Relaxed surfaces of ZrNNb12 (I4/mmm)

Miller indices refer to the conventional cell with roughly a = 3.3 Å, c = 44.3 Å. A slab's termination, or an adsorbate's site, needn't be the most stable one. Unless it was free, the lattice is the bulk crystal's, which may come from another functional.

A (001) slab (1 N, 12 Nb and 1 Zr atoms), relaxed in r2SCAN with the first 7 atoms held:
14
Lattice="3.311 0 0 0 3.311 0 0 0 35.0738" pbc="T T F"
Nb 1.656 1.656 12.792
Nb 0 0 14.469
Nb 1.656 1.656 16.106
Nb 0 0 17.753
Nb 1.656 1.656 19.419
Nb 0 0 21.066
Nb 1.656 1.656 22.703
N 1.656 1.656 7.438
Zr 0 0 7.651
Nb 1.656 1.656 9.644
Nb 0 0 11.144
Nb 0 0 24.4
Nb 1.656 1.656 26.038
Nb 0 0 27.472

A (110) slab (5 N, 60 Nb and 5 Zr atoms), relaxed in r2SCAN:
70
Lattice="4.6825 0 0 -2.3413 22.1719 0 0 0 24.365" pbc="T T F"
N 2.341 0 7.423
Nb 2.341 2.07 7.549
Nb 0 3.656 7.518
Nb 2.341 18.516 7.518
Nb 0 20.102 7.549
Zr 0 0 7.635
Nb 2.341 5.291 7.612
Nb 0 6.988 7.626
Nb 2.341 8.607 7.615
Nb 0 10.263 7.634
Nb 2.341 11.909 7.634
Nb 0 13.565 7.615
Nb 2.341 15.184 7.626
Nb 0 16.881 7.612
Nb 0 2.105 9.795
Nb 2.341 3.647 9.841
Nb 0 5.272 9.835
Nb 2.341 6.957 9.846
Nb 0 15.215 9.846
Nb 2.341 16.9 9.835
Nb 0 18.525 9.841
Nb 2.341 20.067 9.795
N 0 0 9.876
Zr 2.341 0 9.864
Nb 0 8.6 9.853
Nb 2.341 10.244 9.852
Nb 0 11.927 9.852
Nb 2.341 13.572 9.853
Zr 0 0 12.183
N 2.341 0 12.183
Nb 2.341 2.104 12.183
Nb 0 3.625 12.183
Nb 2.341 5.277 12.183
Nb 0 6.965 12.183
Nb 2.341 8.593 12.183
Nb 0 10.245 12.183
Nb 2.341 11.927 12.183
Nb 0 13.579 12.183
Nb 2.341 15.207 12.183
Nb 0 16.895 12.183
Nb 2.341 18.547 12.183
Nb 0 20.068 12.183
N 0 0 14.489
Zr 2.341 0 14.501
Nb 2.341 3.647 14.524
Nb 0 5.272 14.53
Nb 2.341 6.957 14.519
Nb 0 8.6 14.512
Nb 2.341 10.244 14.513
Nb 0 11.927 14.513
Nb 2.341 13.572 14.512
Nb 0 15.215 14.519
Nb 2.341 16.9 14.53
Nb 0 18.525 14.524
Nb 0 2.105 14.57
Nb 2.341 20.067 14.57
Zr 0 0 16.731
Nb 0 6.988 16.74
Nb 2.341 8.607 16.75
Nb 0 10.263 16.731
Nb 2.341 11.909 16.731
Nb 0 13.565 16.75
Nb 2.341 15.184 16.74
Nb 2.341 2.07 16.816
Nb 0 3.656 16.847
Nb 2.341 5.291 16.753
Nb 0 16.881 16.753
Nb 2.341 18.516 16.847
Nb 0 20.102 16.816
N 2.341 0 16.942

A (112) slab (5 N, 60 Nb and 5 Zr atoms), relaxed in r2SCAN:
70
Lattice="4.6825 0 0 0 22.2952 0 0 0 26.4666" pbc="T T F"
Nb 0 11.748 7.905
Nb 2.341 13.352 7.888
Nb 0 14.849 8.028
Nb 2.341 16.597 8.187
Nb 0 18.165 8.232
Nb 2.341 19.764 8.433
N 2.341 21.838 8.505
Zr 0 21.826 8.721
Nb 2.341 1.59 8.844
Nb 0 3.164 8.97
Nb 2.341 4.796 9.216
Nb 0 6.453 9.321
Nb 2.341 8.034 9.457
Nb 0 9.649 9.69
Nb 2.341 11.317 9.802
Nb 0 12.996 10.145
Nb 2.341 14.63 10.278
Nb 0 16.312 10.386
Nb 2.341 17.945 10.545
Nb 0 19.492 10.635
N 0 21.578 10.946
Zr 2.341 21.576 10.936
Nb 0 1.384 11.095
Nb 2.341 2.904 11.279
Nb 0 4.534 11.415
Nb 2.341 6.205 11.59
Nb 0 7.83 11.753
Nb 2.341 9.474 11.943
Nb 0 11.101 12.209
Nb 2.341 12.721 12.437
Nb 0 14.365 12.556
Nb 2.341 16.046 12.715
Nb 0 17.688 12.859
Nb 2.341 19.215 13.004
Zr 0 21.312 13.233
N 2.341 21.312 13.233
Nb 2.341 1.114 13.462
Nb 0 2.641 13.608
Nb 2.341 4.282 13.751
Nb 0 5.964 13.911
Nb 2.341 7.608 14.029
Nb 0 9.227 14.258
Nb 2.341 10.854 14.523
Nb 0 12.498 14.714
Nb 2.341 14.123 14.876
Nb 0 15.795 15.051
Nb 2.341 17.425 15.188
Nb 0 18.944 15.371
N 0 21.046 15.521
Zr 2.341 21.048 15.53
Nb 0 0.836 15.831
Nb 2.341 2.383 15.922
Nb 0 4.017 16.081
Nb 2.341 5.698 16.188
Nb 0 7.332 16.321
Nb 2.341 9.011 16.664
Nb 0 10.679 16.776
Nb 2.341 12.294 17.009
Nb 0 13.875 17.145
Nb 2.341 15.532 17.251
Nb 0 17.164 17.496
Nb 2.341 18.738 17.622
Zr 0 20.797 17.746
Nb 2.341 0.564 18.034
N 2.341 20.786 17.961
Nb 0 2.163 18.234
Nb 2.341 3.732 18.28
Nb 0 5.479 18.438
Nb 2.341 6.976 18.579
Nb 0 8.581 18.562

A (1 0 13) slab (5 N, 60 Nb and 5 Zr atoms), relaxed in r2SCAN with the first 27 atoms held:
70
Lattice="3.311 0 0 -1.6555 30.8995 0 0 0 25.9646" pbc="T T F"
N 0 13.603 11.337
Nb 0 9.792 12.252
Nb 1.656 2.837 12.423
Nb 0 5.194 12.403
Nb 1.656 7.522 12.356
Nb 0 0.51 12.47
Zr 1.656 12.45 12.525
Nb 1.656 26.726 12.539
Nb 0 29.074 12.511
Nb 0 19.707 12.647
Nb 1.656 22.063 12.627
Nb 0 24.391 12.58
Nb 1.656 17.378 12.694
Nb 0 15.109 12.798
N 0 11.297 13.713
Nb 0 7.485 14.627
Nb 1.656 5.216 14.732
Nb 1.656 0.531 14.799
Nb 0 2.888 14.779
Nb 1.656 29.103 14.846
Zr 1.656 10.144 14.901
Nb 1.656 24.419 14.915
Nb 0 26.768 14.887
Nb 0 17.4 15.023
Nb 1.656 19.757 15.003
Nb 0 22.085 14.956
Nb 1.656 15.072 15.07
Nb 0 14.456 7.473
Nb 1.656 12.289 7.725
Nb 0 5.112 7.847
Nb 1.656 7.45 7.777
Nb 0 9.77 7.764
Nb 0 0.431 7.906
Nb 1.656 2.766 7.876
Zr 1.656 17.122 7.98
Nb 0 19.828 8.04
Nb 1.656 22.038 8.037
Nb 0 24.344 8.034
Nb 1.656 26.666 7.998
Nb 0 29.013 7.955
N 0 15.867 8.955
Nb 0 12.122 9.856
Nb 0 7.51 10.018
Nb 1.656 9.846 9.968
Nb 1.656 0.473 10.14
Nb 0 2.807 10.104
Nb 1.656 5.146 10.053
Zr 1.656 14.733 10.141
Nb 0 26.703 10.22
Nb 1.656 29.037 10.181
Nb 1.656 19.707 10.276
Nb 0 22.014 10.31
Nb 1.656 24.37 10.269
Nb 0 17.411 10.434
Nb 0 12.779 15.19
N 0 9.047 16.08
Nb 0 5.042 17.046
Nb 0 0.52 17.057
Nb 1.656 2.706 17.062
Nb 0 24.452 17.15
Nb 1.656 26.773 17.101
Nb 0 29.119 17.071
Nb 0 19.781 17.213
Nb 1.656 22.131 17.185
Zr 1.656 7.807 17.319
Nb 1.656 12.703 17.346
Nb 0 15.123 17.28
Nb 1.656 17.457 17.269
Nb 0 10.546 17.528
N 0 6.745 17.984
